Relaxed structures: P63/mmc Ti(0001) on Im-3m Cr(100)

6 cells of Ti(0001) on 5 of Cr(100), with [11-20] along [010]; the film is strained by +0.7% and −3.1% in the plane and +0.7% along its normal. The learned potential PET-MAD placed the film on the substrate, for up to three pairs of terminations. DFT then relaxed up to 6 Å on each side of the interface, with the rest of the substrate held and the rest of the film rigid, and the same atoms of each slab alone.

The interface (Cr40Ti30), relaxed in r2SCAN+rVV10:
70
Lattice="2.9508 0 0 0 14.7539 0 0 0 34.56" pbc="T T F"
Cr 1.475 1.475 6.545
Cr 1.475 4.426 6.545
Cr 1.475 7.377 6.545
Cr 1.475 10.328 6.545
Cr 1.475 13.278 6.545
Cr 0 0 8.021
Cr 0 2.951 8.021
Cr 0 5.902 8.021
Cr 0 8.852 8.021
Cr 0 11.803 8.021
Cr 1.475 1.475 9.496
Cr 1.475 4.426 9.496
Cr 1.475 7.377 9.496
Cr 1.475 10.328 9.496
Cr 1.475 13.278 9.496
Cr 0 0 10.972
Cr 0 2.951 10.972
Cr 0 5.902 10.972
Cr 0 8.852 10.972
Cr 0 11.803 10.972
Cr 1.469 1.477 12.44
Cr 1.475 4.43 12.434
Cr 1.471 7.383 12.443
Cr 1.469 10.335 12.463
Cr 1.469 13.277 12.46
Cr 2.938 0.009 13.913
Cr 2.946 2.96 13.891
Cr 0 5.903 13.893
Cr 2.943 8.855 13.921
Cr 2.932 11.808 13.95
Cr 1.472 1.522 15.387
Cr 1.466 4.431 15.373
Cr 1.486 7.348 15.393
Cr 1.436 13.314 15.448
Cr 1.442 10.312 15.459
Cr 2.893 0.128 16.805
Cr 2.942 3.011 16.809
Cr 0.04 5.857 16.806
Cr 2.882 8.754 16.826
Cr 0 11.834 16.927
Ti 1.713 1.716 18.641
Ti 1.233 4.419 18.649
Ti 1.853 7.086 18.671
Ti 1.177 13.879 18.701
Ti 1.125 9.636 18.806
Ti 2.497 11.764 19.381
Ti 2.377 3.633 21.24
Ti 0.786 6.08 21.221
Ti 2.4 8.547 21.225
Ti 0.772 1.198 21.289
Ti 2.313 13.559 21.316
Ti 0.909 10.956 21.435
Ti 2.333 1.918 23.562
Ti 0.858 4.377 23.562
Ti 2.333 6.836 23.562
Ti 0.858 9.295 23.562
Ti 2.333 11.754 23.562
Ti 0.858 14.213 23.562
Ti 0.852 1.174 25.931
Ti 2.327 3.633 25.931
Ti 0.852 6.092 25.931
Ti 2.327 8.551 25.931
Ti 0.852 11.01 25.931
Ti 2.327 13.469 25.931
Ti 2.327 1.936 28.118
Ti 0.852 4.395 28.118
Ti 2.327 6.854 28.118
Ti 0.852 9.313 28.118
Ti 2.327 11.772 28.118
Ti 0.852 14.231 28.118

The strained slab of P63/mmc Ti(0001) alone (Ti30), relaxed in r2SCAN+rVV10:
30
Lattice="2.9508 0 0 0 14.7539 0 0 0 22.4" pbc="T T F"
Ti 0.796 9.339 6.65
Ti 0.795 14.258 6.649
Ti 2.271 1.961 6.65
Ti 0.797 4.421 6.65
Ti 2.271 6.879 6.65
Ti 2.273 11.795 6.651
Ti 0.795 1.221 8.825
Ti 2.271 3.679 8.824
Ti 0.794 6.139 8.825
Ti 2.27 8.598 8.824
Ti 0.795 11.057 8.826
Ti 2.269 13.516 8.823
Ti 2.276 1.959 11.202
Ti 0.801 4.418 11.202
Ti 2.276 6.877 11.202
Ti 0.801 9.336 11.202
Ti 2.276 11.795 11.202
Ti 0.801 14.254 11.202
Ti 0.795 1.215 13.571
Ti 2.27 3.674 13.571
Ti 0.795 6.133 13.571
Ti 2.27 8.592 13.571
Ti 0.795 11.051 13.571
Ti 2.27 13.51 13.571
Ti 2.27 1.977 15.758
Ti 0.795 4.436 15.758
Ti 2.27 6.894 15.758
Ti 0.795 9.354 15.758
Ti 2.27 11.812 15.758
Ti 0.795 14.271 15.758
